Relaxed structures from a DFT study of P on As's site at the intrinsic stacking fault on (111) in GaAs (F-43m)

They can include metastable forms, forms that only their symmetry keeps from distorting, and reference structures, such as a clean host or a free molecule. Many lattices were held, and may come from another functional. Learned potentials proposed many of the starting structures, and made any amorphous part.

A periodic cell with the fault and a point defect at one site (95 As, 96 Ga and 1 P atoms), relaxed in r2SCAN:
192
Lattice="12.0318 -6.9465 0 0 13.8931 0 0 0 26.2312" pbc="T T T"
As 6.019 -3.475 2.44
As 10.027 -3.473 2.439
As 0 0 2.439
As 4.011 -0.001 2.44
As 8.021 0 2.438
As 2.005 3.473 2.44
As 6.013 3.472 2.441
As 10.026 3.473 2.439
As 0 6.949 2.441
As 4.01 6.946 2.437
As 8.021 6.946 2.439
As 2.006 10.42 2.439
Ga 8.024 -4.633 3.262
Ga 2.005 -1.158 3.259
Ga 6.017 -1.159 3.257
Ga 10.027 -1.157 3.257
Ga 0 2.315 3.259
Ga 4.008 2.314 3.263
Ga 8.021 2.315 3.257
Ga 2.005 5.79 3.257
Ga 6.016 5.788 3.257
Ga 10.027 5.789 3.259
Ga 0 9.265 3.262
Ga 4.012 9.262 3.257
As 8.027 -4.634 5.72
As 2.006 -1.158 5.716
As 6.017 -1.159 5.713
As 10.027 -1.157 5.713
As 0.001 2.315 5.716
As 4.006 2.312 5.721
As 8.02 2.315 5.713
As 2.005 5.79 5.714
As 6.015 5.788 5.713
As 10.027 5.789 5.716
As 0 9.268 5.721
As 4.012 9.261 5.713
Ga 10.034 -5.793 6.543
Ga 4.013 -2.317 6.531
Ga 8.023 -2.316 6.532
Ga 1.999 1.154 6.544
Ga 6.015 1.157 6.533
Ga 10.026 1.159 6.532
Ga 0 4.632 6.531
Ga 4.01 4.63 6.533
Ga 8.021 4.631 6.531
Ga 2.006 8.106 6.532
Ga 6.018 8.103 6.532
Ga 0.001 11.585 6.543
As 10.037 -5.795 9.002
As 4.012 -2.316 8.985
As 8.023 -2.316 8.987
As 1.996 1.152 9.002
As 6.015 1.156 8.987
As 10.025 1.159 8.987
As 0 4.631 8.985
As 4.009 4.631 8.988
As 8.021 4.63 8.985
As 2.006 8.105 8.987
As 6.017 8.102 8.987
As 0 11.588 9.002
Ga 6.018 -3.474 9.807
Ga 10.029 -3.475 9.811
Ga 4.01 -0.001 9.811
Ga 8.022 0 9.812
Ga 2.004 3.472 9.812
Ga 6.015 3.473 9.808
Ga 10.027 3.475 9.811
Ga 0 6.948 9.807
Ga 4.011 6.946 9.812
Ga 8.023 6.946 9.811
Ga 2.006 10.421 9.811
Ga 0.001 0 9.876
As 6.019 -3.475 12.275
As 10.036 -3.488 12.277
P 0.001 -0.002 12.281
As 3.994 -0.002 12.277
As 8.021 0 12.279
As 1.996 3.459 12.278
As 6.013 3.471 12.275
As 10.034 3.488 12.277
As 0 6.949 12.275
As 4.011 6.946 12.279
As 8.039 6.945 12.277
As 1.999 10.434 12.277
Ga 10.077 -5.819 13.081
Ga 4.012 -2.318 13.099
Ga 8.028 -2.324 13.101
Ga 1.955 1.128 13.082
Ga 6.006 1.155 13.102
Ga 10.03 1.167 13.102
Ga -0.001 4.632 13.099
Ga 4.004 4.623 13.102
Ga 8.019 4.629 13.099
Ga 2.001 8.113 13.102
Ga 6.026 8.102 13.101
Ga 0 11.633 13.082
As 10.037 -5.795 15.554
As 4.014 -2.317 15.566
As 8.024 -2.318 15.568
As 1.997 1.152 15.555
As 6.014 1.157 15.568
As 10.028 1.16 15.568
As 0.001 4.633 15.566
As 4.009 4.629 15.568
As 8.02 4.629 15.567
As 2.005 8.107 15.568
As 6.019 8.103 15.568
As 0.001 11.588 15.555
Ga 6.019 -3.474 16.389
Ga 10.031 -3.479 16.381
Ga 0.002 0 16.398
Ga 4.007 0 16.382
Ga 8.022 -0.001 16.387
Ga 2.004 3.469 16.383
Ga 6.015 3.473 16.39
Ga 10.03 3.478 16.382
Ga 0.001 6.948 16.39
Ga 4.011 6.947 16.387
Ga 8.028 6.946 16.381
Ga 2.004 10.425 16.382
As 6.017 -3.473 18.844
As 10.028 -3.476 18.838
As 0 -0.001 18.849
As 4.009 0 18.839
As 8.022 0 18.842
As 2.005 3.47 18.84
As 6.016 3.473 18.844
As 10.028 3.474 18.839
As 0.001 6.947 18.844
As 4.011 6.947 18.842
As 8.023 6.947 18.838
As 2.004 10.421 18.839
Ga 8.023 -4.632 19.66
Ga 2.006 -1.158 19.663
Ga 6.015 -1.157 19.66
Ga 10.028 -1.16 19.66
Ga 0.001 2.316 19.663
Ga 4.01 2.315 19.662
Ga 8.023 2.316 19.66
Ga 2.006 5.787 19.66
Ga 6.018 5.789 19.659
Ga 10.026 5.788 19.662
Ga 0.001 9.263 19.661
Ga 4.01 9.263 19.66
As 8.022 -4.632 22.117
As 2.006 -1.159 22.12
As 6.016 -1.158 22.117
As 10.027 -1.159 22.117
As 0 2.316 22.119
As 4.01 2.315 22.118
As 8.022 2.315 22.117
As 2.005 5.788 22.117
As 6.016 5.788 22.117
As 10.025 5.788 22.119
As 0 9.263 22.118
As 4.01 9.262 22.117
Ga 10.027 -5.789 22.937
Ga 4.012 -2.316 22.939
Ga 8.022 -2.316 22.936
Ga 2.005 1.157 22.938
Ga 6.017 1.158 22.937
Ga 10.028 1.157 22.936
Ga 0.001 4.631 22.939
Ga 4.011 4.631 22.937
Ga 8.021 4.63 22.939
Ga 2.006 8.104 22.936
Ga 6.016 8.104 22.936
Ga 0 11.578 22.938
As 10.026 -5.789 25.394
As 4.012 -2.316 25.396
As 8.022 -2.316 25.393
As 2.005 1.157 25.395
As 6.016 1.157 25.394
As 10.027 1.158 25.394
As 0 4.632 25.396
As 4.01 4.631 25.394
As 8.02 4.63 25.396
As 2.005 8.104 25.394
As 6.016 8.104 25.393
As 0 11.577 25.394
Ga 6.018 -3.474 26.215
Ga 10.027 -3.474 26.214
Ga 0 0 26.213
Ga 4.011 0 26.214
Ga 8.022 0 26.212
Ga 2.006 3.473 26.214
Ga 6.015 3.472 26.215
Ga 10.027 3.473 26.214
Ga 0 6.948 26.215
Ga 4.011 6.946 26.212
Ga 8.022 6.946 26.213
Ga 2.006 10.42 26.214

A periodic cell with the fault and a point defect at one site (95 As, 96 Ga and 1 P atoms), relaxed in r2SCAN:
192
Lattice="12.0318 -6.9465 0 0 13.8931 0 0 0 26.2312" pbc="T T T"
As 6.017 -3.474 2.439
As 10.027 -3.473 2.436
As 0 -0.001 2.437
As 4.011 -0.001 2.437
As 8.022 -0.001 2.438
As 2.005 3.473 2.437
As 6.016 3.473 2.436
As 10.026 3.473 2.438
As 0.001 6.947 2.439
As 4.011 6.947 2.438
As 8.021 6.946 2.438
As 2.005 10.419 2.436
Ga 8.023 -4.632 3.257
Ga 2.005 -1.158 3.256
Ga 6.016 -1.158 3.256
Ga 10.028 -1.158 3.257
Ga 0 2.315 3.256
Ga 4.011 2.316 3.255
Ga 8.021 2.315 3.257
Ga 2.006 5.789 3.257
Ga 6.016 5.788 3.257
Ga 10.027 5.788 3.256
Ga 0 9.263 3.258
Ga 4.011 9.263 3.257
As 8.023 -4.632 5.715
As 2.005 -1.158 5.713
As 6.017 -1.158 5.713
As 10.029 -1.159 5.714
As 0 2.316 5.713
As 4.011 2.315 5.713
As 8.02 2.314 5.714
As 2.006 5.789 5.714
As 6.015 5.788 5.714
As 10.026 5.788 5.713
As 0.001 9.264 5.715
As 4.011 9.264 5.715
Ga 10.029 -5.79 6.534
Ga 4.012 -2.313 6.534
Ga 8.022 -2.315 6.532
Ga 2.006 1.158 6.531
Ga 6.015 1.157 6.534
Ga 10.027 1.158 6.532
Ga 0.003 4.63 6.534
Ga 4.01 4.63 6.534
Ga 8.021 4.631 6.532
Ga 2.006 8.105 6.532
Ga 6.017 8.105 6.532
Ga 0 11.58 6.535
As 10.03 -5.791 8.991
As 4.011 -2.312 8.99
As 8.022 -2.316 8.987
As 2.005 1.158 8.987
As 6.013 1.156 8.99
As 10.027 1.157 8.987
As 0.004 4.629 8.99
As 4.008 4.629 8.99
As 8.021 4.631 8.986
As 2.006 8.105 8.987
As 6.016 8.105 8.987
As 0 11.581 8.991
Ga 6.016 -3.472 9.811
Ga 10.028 -3.473 9.81
Ga 0.006 0.003 9.822
Ga 4.006 0.004 9.822
Ga 8.021 0 9.811
Ga 2.006 3.467 9.822
Ga 6.016 3.473 9.81
Ga 10.027 3.473 9.811
Ga 0.001 6.946 9.811
Ga 4.011 6.946 9.811
Ga 8.022 6.947 9.811
Ga 2.006 10.42 9.811
As 6.015 -3.472 12.278
As 10.026 -3.473 12.277
As 0.009 0.005 12.294
As 4.001 0.005 12.293
As 8.021 0.001 12.279
As 2.005 3.461 12.293
As 6.016 3.473 12.277
As 10.027 3.474 12.278
As 0 6.945 12.279
As 4.011 6.946 12.279
As 8.022 6.947 12.278
As 2.005 10.42 12.277
Ga 10.027 -5.788 13.104
Ga 4.009 -2.316 13.105
Ga 8.021 -2.316 13.103
Ga 6.014 1.158 13.105
Ga 10.027 1.157 13.104
Ga -0.001 4.629 13.104
Ga 4.01 4.629 13.104
Ga 8.021 4.631 13.103
Ga 2.005 8.104 13.103
Ga 6.016 8.105 13.104
Ga 0.001 11.577 13.105
Ga 2.004 1.156 13.168
As 10.043 -5.788 15.57
As 4.001 -2.302 15.571
As 8.02 -2.315 15.57
P 2.005 1.158 15.572
As 6 1.16 15.571
As 10.027 1.158 15.571
As 0.008 4.616 15.57
As 4.003 4.616 15.57
As 8.023 4.633 15.57
As 2.005 8.102 15.57
As 6.016 8.105 15.571
As 0.009 11.592 15.571
Ga 6.01 -3.466 16.389
Ga 10.027 -3.473 16.388
Ga 0.05 0.029 16.369
Ga 3.961 0.03 16.368
Ga 8.013 0.003 16.388
Ga 2.006 3.416 16.368
Ga 6.017 3.475 16.389
Ga 10.033 3.48 16.388
Ga 0.003 6.937 16.39
Ga 4.009 6.937 16.389
Ga 8.03 6.95 16.388
Ga 2.005 10.419 16.388
As 6.014 -3.473 18.843
As 10.027 -3.473 18.844
As 0.008 0.006 18.829
As 4.002 0.005 18.828
As 8.02 0.002 18.842
As 2.006 3.463 18.828
As 6.015 3.473 18.845
As 10.028 3.474 18.843
As 0 6.946 18.843
As 4.011 6.945 18.843
As 8.022 6.948 18.843
As 2.005 10.421 18.844
Ga 8.022 -4.629 19.661
Ga 2.005 -1.155 19.66
Ga 6.01 -1.154 19.65
Ga 10.026 -1.158 19.661
Ga 0.002 2.315 19.661
Ga 4.009 2.314 19.662
Ga 8.021 2.317 19.661
Ga 2.006 5.781 19.651
Ga 6.017 5.788 19.661
Ga 10.032 5.793 19.65
Ga 0.001 9.262 19.661
Ga 4.01 9.262 19.661
As 8.021 -4.63 22.118
As 2.006 -1.158 22.116
As 6.012 -1.156 22.11
As 10.026 -1.157 22.118
As 0 2.316 22.117
As 4.01 2.315 22.118
As 8.022 2.316 22.118
As 2.005 5.785 22.11
As 6.016 5.789 22.118
As 10.03 5.791 22.11
As 0 9.262 22.118
As 4.011 9.261 22.118
Ga 10.027 -5.789 22.935
Ga 4.011 -2.315 22.936
Ga 8.018 -2.314 22.933
Ga 2.005 1.157 22.936
Ga 6.016 1.158 22.935
Ga 10.027 1.158 22.937
Ga 0 4.631 22.935
Ga 4.011 4.631 22.935
Ga 8.024 4.633 22.933
Ga 2.005 8.101 22.934
Ga 6.017 8.104 22.937
Ga 0 11.578 22.935
As 10.026 -5.789 25.392
As 4.011 -2.316 25.392
As 8.02 -2.315 25.391
As 2.005 1.157 25.393
As 6.016 1.157 25.392
As 10.027 1.157 25.394
As 0 4.632 25.392
As 4.01 4.631 25.392
As 8.022 4.631 25.391
As 2.005 8.103 25.391
As 6.016 8.104 25.394
As 0 11.577 25.392
Ga 6.017 -3.473 26.213
Ga 10.026 -3.473 26.21
Ga 0 -0.001 26.212
Ga 4.011 0 26.211
Ga 8.021 0 26.212
Ga 2.005 3.473 26.211
Ga 6.016 3.473 26.21
Ga 10.027 3.473 26.212
Ga 0 6.947 26.213
Ga 4.011 6.946 26.213
Ga 8.022 6.946 26.212
Ga 2.006 10.419 26.21

A periodic cell with the fault and a point defect at one site (95 As, 96 Ga and 1 P atoms), relaxed in r2SCAN:
192
Lattice="12.0318 -6.9465 0 0 13.8931 0 0 0 26.2312" pbc="T T T"
As 6.017 -3.473 2.439
As 10.032 -3.476 2.446
As 0.001 0.001 2.441
As 4.011 0.001 2.442
As 8.022 0 2.44
As 2.006 3.474 2.441
As 6.011 3.471 2.447
As 10.026 3.474 2.439
As 0 6.948 2.439
As 4.01 6.948 2.44
As 8.021 6.946 2.439
As 2.006 10.426 2.446
Ga 8.023 -4.631 3.258
Ga 6.017 -1.158 3.258
Ga 10.028 -1.158 3.259
Ga 2.006 -1.149 3.269
Ga 0.007 2.313 3.269
Ga 4.005 2.313 3.269
Ga 8.021 2.316 3.259
Ga 2.005 5.79 3.258
Ga 6.015 5.789 3.259
Ga 10.027 5.79 3.258
Ga 0 9.264 3.259
Ga 4.011 9.264 3.259
As 8.022 -4.631 5.714
As 6.015 -1.157 5.714
As 10.027 -1.157 5.715
As 2.006 -1.145 5.729
As 0.011 2.31 5.729
As 4.001 2.31 5.729
As 8.021 2.316 5.715
As 2.005 5.788 5.714
As 6.015 5.789 5.715
As 10.028 5.79 5.714
As 0 9.264 5.715
As 4.011 9.262 5.715
Ga 10.029 -5.786 6.532
Ga 4.009 -2.315 6.532
Ga 8.02 -2.315 6.53
Ga 6.015 1.16 6.533
Ga 10.027 1.159 6.534
Ga -0.001 4.63 6.532
Ga 4.011 4.629 6.533
Ga 8.023 4.632 6.53
Ga 2.005 8.104 6.53
Ga 6.016 8.105 6.534
Ga 0.003 11.579 6.532
Ga 2.006 1.158 6.598
As 10.043 -5.789 8.986
As 4.003 -2.302 8.986
As 8.019 -2.314 8.984
P 2.005 1.158 8.99
As 5.999 1.157 8.986
As 10.026 1.159 8.988
As 0.007 4.617 8.986
As 4.001 4.617 8.986
As 8.023 4.632 8.984
As 2.005 8.102 8.984
As 6.016 8.103 8.988
As 0.008 11.593 8.986
Ga 6.01 -3.467 9.808
Ga 10.026 -3.473 9.805
Ga 0.05 0.029 9.789
Ga 3.961 0.028 9.788
Ga 8.012 0.002 9.808
Ga 2.004 3.416 9.788
Ga 6.016 3.474 9.804
Ga 10.033 3.481 9.809
Ga 0.003 6.938 9.808
Ga 4.007 6.937 9.809
Ga 8.031 6.948 9.809
Ga 2.005 10.419 9.805
As 6.014 -3.473 12.274
As 10.024 -3.473 12.273
As 0.01 0.006 12.262
As 4.001 0.005 12.261
As 8.019 0 12.275
As 2.005 3.462 12.261
As 6.017 3.474 12.272
As 10.028 3.475 12.275
As -0.001 6.944 12.274
As 4.009 6.944 12.275
As 8.023 6.947 12.275
As 2.005 10.418 12.272
Ga 10.032 -5.79 13.094
Ga 4.007 -2.312 13.093
Ga 8.019 -2.316 13.101
Ga 2.005 1.157 13.111
Ga 6.01 1.157 13.094
Ga 10.025 1.158 13.1
Ga 0.002 4.626 13.093
Ga 4.007 4.626 13.094
Ga 8.021 4.631 13.101
Ga 2.004 8.102 13.101
Ga 6.015 8.103 13.1
Ga 0.002 11.582 13.094
As 10.029 -5.79 15.563
As 4.01 -2.314 15.563
As 8.022 -2.316 15.568
As 2.006 1.158 15.575
As 6.014 1.157 15.563
As 10.027 1.157 15.567
As 0.002 4.629 15.563
As 4.009 4.629 15.563
As 8.021 4.63 15.569
As 2.005 8.105 15.568
As 6.016 8.104 15.567
As 0 11.579 15.563
Ga 6.015 -3.472 16.387
Ga 10.029 -3.474 16.386
Ga 0 0 16.391
Ga 4.012 -0.001 16.39
Ga 8.02 0 16.387
Ga 2.006 3.474 16.39
Ga 6.015 3.472 16.387
Ga 10.028 3.474 16.387
Ga 0.001 6.945 16.387
Ga 4.011 6.945 16.387
Ga 8.023 6.947 16.387
Ga 2.006 10.422 16.386
As 6.016 -3.473 18.843
As 10.027 -3.474 18.842
As -0.001 -0.001 18.845
As 4.011 -0.001 18.845
As 8.021 0 18.843
As 2.006 3.474 18.845
As 6.016 3.473 18.843
As 10.027 3.473 18.843
As 0 6.946 18.843
As 4.011 6.946 18.843
As 8.022 6.946 18.843
As 2.006 10.42 18.842
Ga 8.022 -4.631 19.661
Ga 2.006 -1.158 19.663
Ga 6.017 -1.158 19.664
Ga 10.027 -1.158 19.661
Ga 0 2.315 19.662
Ga 4.011 2.316 19.663
Ga 8.021 2.315 19.662
Ga 2.006 5.789 19.664
Ga 6.016 5.788 19.662
Ga 10.026 5.788 19.664
Ga 0.001 9.262 19.662
Ga 4.011 9.262 19.662
As 8.022 -4.631 22.119
As 2.006 -1.158 22.12
As 6.017 -1.158 22.121
As 10.027 -1.158 22.119
As 0 2.316 22.119
As 4.011 2.316 22.12
As 8.021 2.315 22.12
As 2.006 5.79 22.121
As 6.016 5.789 22.12
As 10.025 5.788 22.121
As 0 9.263 22.119
As 4.011 9.262 22.119
Ga 10.027 -5.788 22.939
Ga 4.011 -2.315 22.94
Ga 8.023 -2.316 22.94
Ga 2.006 1.158 22.939
Ga 6.016 1.158 22.94
Ga 10.027 1.158 22.938
Ga 0.001 4.632 22.939
Ga 4.011 4.631 22.94
Ga 8.02 4.63 22.941
Ga 2.006 8.106 22.94
Ga 6.017 8.105 22.938
Ga 0.001 11.578 22.94
As 10.027 -5.788 25.396
As 4.011 -2.315 25.396
As 8.024 -2.316 25.397
As 2.006 1.158 25.395
As 6.016 1.158 25.397
As 10.027 1.158 25.395
As 0.001 4.632 25.396
As 4.011 4.632 25.397
As 8.019 4.63 25.398
As 2.006 8.108 25.398
As 6.016 8.105 25.395
As 0 11.579 25.396
Ga 6.017 -3.473 26.215
Ga 10.03 -3.474 26.219
Ga 0.001 0.001 26.216
Ga 4.011 0.001 26.216
Ga 8.023 0 26.215
Ga 2.006 3.473 26.215
Ga 6.014 3.473 26.22
Ga 10.027 3.474 26.214
Ga 0.001 6.948 26.215
Ga 4.011 6.948 26.215
Ga 8.022 6.947 26.214
Ga 2.006 10.424 26.219

A periodic cell with the fault and a point defect at one site (95 As, 96 Ga and 1 P atoms), relaxed in r2SCAN:
192
Lattice="12.0318 -6.9465 0 0 13.8931 0 0 0 26.2312" pbc="T T T"
Ga 0.001 0.001 0.047
As 6.014 -3.471 2.438
As 10.034 -3.486 2.437
P 0 0.002 2.439
As 3.994 0.002 2.438
As 8.021 0.002 2.439
As 1.997 3.46 2.438
As 6.018 3.476 2.438
As 10.035 3.489 2.438
As 0 6.946 2.437
As 4.01 6.948 2.439
As 8.037 6.948 2.437
As 1.997 10.435 2.438
Ga 1.955 -1.127 3.234
Ga 0 2.26 3.234
Ga 10.076 5.82 3.234
Ga 8.021 -4.629 3.253
Ga 6.007 -1.154 3.255
Ga 10.029 -1.165 3.255
Ga 4.011 2.318 3.253
Ga 8.028 2.325 3.255
Ga 2.002 5.781 3.255
Ga 6.025 5.793 3.255
Ga 0 9.263 3.253
Ga 4.005 9.27 3.255
As 8.021 -4.63 5.71
As 1.997 -1.151 5.695
As 6.015 -1.155 5.71
As 10.026 -1.157 5.71
As 0 2.307 5.696
As 4.01 2.317 5.71
As 8.023 2.318 5.71
As 2.005 5.789 5.71
As 6.016 5.792 5.71
As 10.035 5.796 5.696
As 0 9.266 5.71
As 4.008 9.264 5.71
Ga 10.028 -5.788 6.528
Ga 4.004 -2.31 6.518
Ga 8.02 -2.315 6.528
Ga 2.003 1.158 6.528
Ga 6.016 1.161 6.528
Ga 10.028 1.16 6.528
Ga 0 4.625 6.518
Ga 4.011 4.632 6.528
Ga 8.027 4.637 6.518
Ga 2.003 8.106 6.528
Ga 6.016 8.108 6.528
Ga 0 11.583 6.528
As 10.027 -5.788 8.983
As 4.007 -2.313 8.976
As 8.021 -2.314 8.983
As 2.005 1.159 8.983
As 6.016 1.159 8.983
As 10.026 1.159 8.983
As 0 4.628 8.976
As 4.01 4.632 8.983
As 8.024 4.634 8.976
As 2.005 8.105 8.983
As 6.015 8.105 8.983
As 0 11.579 8.983
Ga 6.013 -3.47 9.803
Ga 10.027 -3.473 9.807
Ga 0 0.001 9.807
Ga 4.01 0.001 9.807
Ga 8.021 0.001 9.808
Ga 2.005 3.474 9.807
Ga 6.018 3.476 9.804
Ga 10.027 3.475 9.807
Ga 0 6.945 9.803
Ga 4.01 6.948 9.808
Ga 8.022 6.948 9.807
Ga 2.005 10.422 9.807
As 6.015 -3.473 12.273
As 10.027 -3.473 12.275
As 0 0 12.275
As 4.01 0 12.275
As 8.021 0 12.276
As 2.005 3.474 12.275
As 6.016 3.474 12.273
As 10.026 3.474 12.275
As -0.001 6.946 12.273
As 4.01 6.947 12.276
As 8.021 6.946 12.275
As 2.006 10.421 12.275
Ga 10.026 -5.789 13.101
Ga 4.011 -2.316 13.104
Ga 8.02 -2.316 13.101
Ga 2.005 1.158 13.102
Ga 6.015 1.159 13.102
Ga 10.026 1.158 13.101
Ga -0.001 4.632 13.103
Ga 4.01 4.631 13.101
Ga 8.02 4.631 13.103
Ga 2.004 8.104 13.101
Ga 6.015 8.105 13.101
Ga -0.001 11.578 13.102
As 10.027 -5.789 15.569
As 4.012 -2.316 15.572
As 8.021 -2.316 15.569
As 2.005 1.158 15.569
As 6.016 1.158 15.57
As 10.027 1.158 15.569
As 0 4.632 15.571
As 4.011 4.631 15.569
As 8.02 4.631 15.571
As 2.005 8.105 15.569
As 6.016 8.105 15.569
As 0 11.578 15.57
Ga 6.018 -3.474 16.393
Ga 10.027 -3.473 16.39
Ga 0 0 16.391
Ga 4.011 0.001 16.391
Ga 8.022 0 16.39
Ga 2.006 3.474 16.391
Ga 6.015 3.473 16.393
Ga 10.027 3.474 16.391
Ga 0 6.948 16.393
Ga 4.011 6.947 16.39
Ga 8.022 6.947 16.391
Ga 2.006 10.42 16.391
As 6.018 -3.474 18.849
As 10.027 -3.473 18.846
As 0 0 18.846
As 4.01 0 18.847
As 8.021 0 18.845
As 2.005 3.474 18.847
As 6.014 3.472 18.849
As 10.026 3.474 18.847
As 0 6.949 18.848
As 4.011 6.947 18.845
As 8.021 6.947 18.847
As 2.005 10.42 18.847
Ga 8.024 -4.632 19.669
Ga 2.005 -1.157 19.666
Ga 6.016 -1.158 19.665
Ga 10.027 -1.157 19.664
Ga 0 2.316 19.665
Ga 4.008 2.315 19.67
Ga 8.021 2.316 19.665
Ga 2.005 5.79 19.665
Ga 6.016 5.789 19.665
Ga 10.027 5.79 19.665
Ga 0 9.265 19.669
Ga 4.011 9.262 19.665
As 8.026 -4.633 22.128
As 2.006 -1.157 22.123
As 6.017 -1.158 22.122
As 10.027 -1.156 22.121
As 0 2.316 22.122
As 4.006 2.313 22.128
As 8.021 2.316 22.121
As 2.005 5.79 22.121
As 6.015 5.789 22.121
As 10.026 5.789 22.123
As 0 9.269 22.128
As 4.011 9.262 22.122
Ga 10.033 -5.792 22.95
Ga 4.012 -2.315 22.941
Ga 8.023 -2.315 22.941
Ga 6.016 1.158 22.941
Ga 10.027 1.159 22.94
Ga 0 4.632 22.94
Ga 4.01 4.631 22.941
Ga 8.021 4.631 22.941
Ga 2.005 8.106 22.941
Ga 6.017 8.105 22.94
Ga 0 11.586 22.95
Ga 1.999 1.155 22.95
As 10.037 -5.794 25.41
As 4.01 -2.314 25.396
As 8.021 -2.314 25.396
As 1.996 1.153 25.41
As 6.015 1.159 25.397
As 10.027 1.159 25.396
As 0 4.63 25.396
As 4.01 4.632 25.397
As 8.023 4.633 25.397
As 2.005 8.106 25.397
As 6.016 8.105 25.396
As 0.001 11.59 25.41
Ga 6.015 -3.472 26.213
Ga 10.025 -3.474 26.214
Ga 4.01 0.003 26.215
Ga 8.022 0.002 26.215
Ga 2.006 3.472 26.214
Ga 6.017 3.475 26.213
Ga 10.029 3.475 26.214
Ga 0 6.946 26.213
Ga 4.011 6.948 26.215
Ga 8.023 6.95 26.214
Ga 2.004 10.421 26.215
